Relaxed crystal structures

AgMo3Te3 (P63/m), relaxed in r2SCAN+rVV10:
{"group": "P6_3/m", "cell": {"a": 9.507, "c": 4.548}, "sites": [["Ag", "2d", "2/3", "1/3", 0.25], ["Mo", "6h", 0.0236, 0.1706, 0.25], ["Te", "6h", 0.3677, 0.3157, 0.25]]}

RaMo3S3 (P63/m), relaxed in r2SCAN+rVV10:
{"group": "P6_3/m", "cell": {"a": 8.768, "c": 4.426}, "sites": [["Ra", "2c", "1/3", "2/3", 0.25], ["Mo", "6h", 0.034, 0.1882, 0.25], ["S", "6h", 0.3631, 0.2946, 0.25]]}

RaMo3Se3 (P63/m), relaxed in r2SCAN+rVV10:
{"group": "P6_3/m", "cell": {"a": 9.106, "c": 4.496}, "sites": [["Ra", "2c", "1/3", "2/3", 0.25], ["Mo", "6h", 0.0323, 0.1806, 0.25], ["Se", "6h", 0.3674, 0.3006, 0.25]]}

CsMo3S3 (P63/m), relaxed in PBE:
{"group": "P6_3/m", "cell": {"a": 9.521, "c": 4.449}, "sites": [["Cs", "2c", "1/3", "2/3", 0.25], ["Mo", "6h", 0.0261, 0.1728, 0.25], ["S", "6h", 0.3244, 0.2738, 0.25]]}
